Relaxed structures from a DFT study of Sn on C's site next to interstitial H in C (Fd-3m)

They can include metastable forms, forms that only their symmetry keeps from distorting, and reference structures, such as a clean host or a free molecule. Many lattices were held, and may come from another functional. Learned potentials proposed many of the starting structures, and made any amorphous part.

A supercell with the defect (215 C, 1 H and 1 Sn atoms, charge +1), relaxed in r2SCAN:
217
Lattice="0 0 10.6793 0 -10.6793 0 10.6793 0 0" pbc="T T T"
C 4.01 -10.234 0.449
C 9.345 -8.455 0.447
C 0.443 -6.678 0.447
C 7.567 -6.675 0.447
C 5.787 -4.896 0.442
C 9.342 -4.9 0.447
C 4.005 -3.121 0.444
C 7.563 -3.12 0.442
C 2.221 -1.343 0.449
C 5.788 -1.338 0.444
C 0.438 -10.238 0.451
C 7.571 -10.236 0.45
C 2.226 -8.451 0.451
C 5.794 -8.45 0.451
C 4.007 -6.664 0.453
C 2.224 -4.904 0.45
C 0.438 -3.127 0.451
C 9.331 -1.34 0.453
C 3.119 -9.344 1.332
C 6.681 -9.343 1.335
C 10.23 -9.346 1.333
C 1.334 -7.563 1.334
C 4.903 -7.56 1.333
C 8.456 -7.566 1.336
C 3.117 -5.783 1.33
C 6.677 -5.786 1.333
C 10.233 -5.789 1.336
C 1.331 -4.014 1.335
C 4.898 -4.01 1.328
C 8.453 -4.01 1.333
C 3.115 -2.232 1.332
C 6.677 -2.231 1.328
C 10.228 -2.236 1.333
C 1.331 -0.452 1.332
C 4.899 -0.448 1.332
C 8.45 -0.45 1.33
C 2.228 -10.24 2.212
C 5.796 -10.237 2.215
C 9.33 -10.239 2.21
C 0.442 -8.454 2.219
C 7.567 -8.455 2.224
C 4.014 -8.45 2.213
C 2.227 -6.663 2.21
C 5.79 -6.676 2.223
C 9.345 -6.678 2.225
C 0.443 -4.9 2.224
C 4.007 -4.906 2.211
C 7.567 -4.9 2.222
C 2.225 -3.129 2.215
C 5.791 -3.124 2.212
C 9.343 -3.123 2.223
C 0.438 -1.347 2.213
C 4.011 -1.344 2.215
C 7.574 -1.34 2.211
C 1.337 -9.35 3.083
C 4.909 -9.343 3.101
C 8.453 -9.346 3.11
C 6.679 -7.565 3.113
C 10.236 -7.569 3.116
C 3.127 -7.533 3.08
C 1.334 -5.786 3.11
C 4.903 -5.786 3.108
C 8.456 -5.789 3.113
C 3.119 -4.033 3.089
C 6.679 -4.012 3.109
C 10.232 -4.012 3.113
C 1.33 -2.241 3.101
C 4.907 -2.24 3.091
C 8.453 -2.236 3.108
C 3.119 -0.452 3.102
C 6.7 -0.452 3.088
C 10.2 -0.46 3.08
C 0.385 -10.277 3.944
C 2.265 -8.397 3.944
C 4.03 -10.244 3.979
C 7.571 -10.238 3.997
C 5.793 -8.455 4.002
C 9.339 -8.454 4.001
C 0.442 -6.672 4.001
C 4.014 -6.666 3.996
C 7.567 -6.678 4.002
C 2.226 -4.904 3.997
C 5.793 -4.904 3.997
C 9.345 -4.9 4.002
C 4.01 -3.168 3.955
C 0.443 -3.125 4.002
C 7.571 -3.126 3.997
C 2.232 -1.363 3.979
C 5.835 -1.342 3.955
C 9.333 -1.347 3.997
C 3.17 -9.282 4.83
C 3.143 -2.298 4.825
C 1.27 -0.503 4.83
C 4.966 -0.476 4.825
H 1.367 -9.379 4.927
C 6.684 -9.344 4.891
C 10.202 -9.35 4.897
C 4.908 -7.554 4.89
C 8.453 -7.563 4.894
C 1.337 -7.535 4.897
C 3.119 -5.785 4.891
C 6.681 -5.787 4.891
C 10.23 -5.786 4.894
C 1.332 -4.017 4.891
C 4.905 -4.027 4.882
C 8.454 -4.014 4.89
C 6.694 -2.238 4.882
C 10.221 -2.241 4.89
C 8.452 -0.452 4.891
C 1.962 -9.974 5.523
C 4.183 -1.516 5.572
C 5.807 -10.236 5.783
C 9.333 -10.24 5.787
C 7.571 -8.451 5.785
C 0.385 -8.397 5.824
C 4.03 -8.432 5.791
C 2.228 -6.665 5.787
C 5.796 -6.668 5.783
C 9.33 -6.663 5.786
C 0.438 -4.904 5.785
C 4.01 -4.902 5.78
C 7.571 -4.904 5.783
C 5.821 -3.154 5.778
C 2.224 -3.14 5.783
C 9.335 -3.129 5.784
C 0.42 -1.363 5.791
C 7.569 -1.343 5.78
C 4.941 -2.274 6.645
Sn 3.09 -0.423 6.647
C 1.271 -9.282 6.73
C 4.966 -9.277 6.702
C 8.452 -9.344 6.679
C 3.119 -7.555 6.678
C 6.7 -7.541 6.678
C 10.2 -7.533 6.686
C 1.331 -5.785 6.679
C 4.899 -5.785 6.674
C 8.45 -5.783 6.676
C 3.114 -4.018 6.673
C 6.691 -4.024 6.67
C 10.209 -4.033 6.678
C 1.266 -2.299 6.702
C 8.452 -2.232 6.674
C 10.222 -0.452 6.678
C 6.685 -0.447 6.673
C 0.42 -10.244 7.59
C 7.569 -10.234 7.569
C 2.232 -8.432 7.59
C 5.835 -8.408 7.569
C 9.333 -8.45 7.573
C 0.437 -6.666 7.573
C 4.011 -6.668 7.57
C 7.574 -6.664 7.566
C 2.221 -4.902 7.569
C 5.788 -4.898 7.564
C 9.331 -4.906 7.566
C 0.396 -3.168 7.569
C 3.999 -3.127 7.558
C 7.565 -3.121 7.564
C 5.794 -1.332 7.558
C 9.336 -1.344 7.57
C 4.181 -10.025 7.741
C 2.013 -1.514 7.741
C 3.142 -9.278 8.525
C 6.694 -9.335 8.464
C 10.221 -9.342 8.468
C 1.33 -7.554 8.468
C 8.453 -7.56 8.462
C 4.907 -7.544 8.467
C 3.115 -5.785 8.459
C 6.677 -5.781 8.458
C 10.228 -5.786 8.462
C 1.323 -4.027 8.464
C 4.894 -4.007 8.453
C 8.448 -4.01 8.458
C 3.086 -2.273 8.5
C 6.674 -2.227 8.453
C 10.211 -2.24 8.467
C 1.266 -0.475 8.525
C 4.94 -0.419 8.499
C 8.452 -0.448 8.459
C 9.343 -6.676 9.349
C 4.005 -4.897 9.347
C 7.563 -4.896 9.346
C 5.782 -3.115 9.341
C 7.565 -1.338 9.347
C 2.224 -10.236 9.366
C 5.821 -10.231 9.38
C 9.335 -10.237 9.355
C 0.442 -8.455 9.352
C 4.01 -8.408 9.394
C 7.572 -8.45 9.353
C 2.224 -6.668 9.355
C 5.791 -6.665 9.35
C 0.438 -4.905 9.353
C 2.219 -3.154 9.38
C 9.332 -3.124 9.35
C 0.396 -1.342 9.394
C 3.999 -1.332 9.353
C 1.332 -9.344 10.243
C 8.454 -9.343 10.241
C 6.679 -7.562 10.238
C 10.232 -7.565 10.239
C 1.331 -5.788 10.241
C 4.898 -5.781 10.237
C 8.453 -5.786 10.237
C 3.111 -4.023 10.25
C 6.673 -4.006 10.233
C 10.229 -4.012 10.238
C 4.894 -2.227 10.233
C 8.448 -2.231 10.237
C 3.114 -0.447 10.244
C 6.69 -0.444 10.25
C 4.905 -9.335 10.253
C 3.119 -7.541 10.259
C 1.323 -2.238 10.253
C 10.209 -0.452 10.259
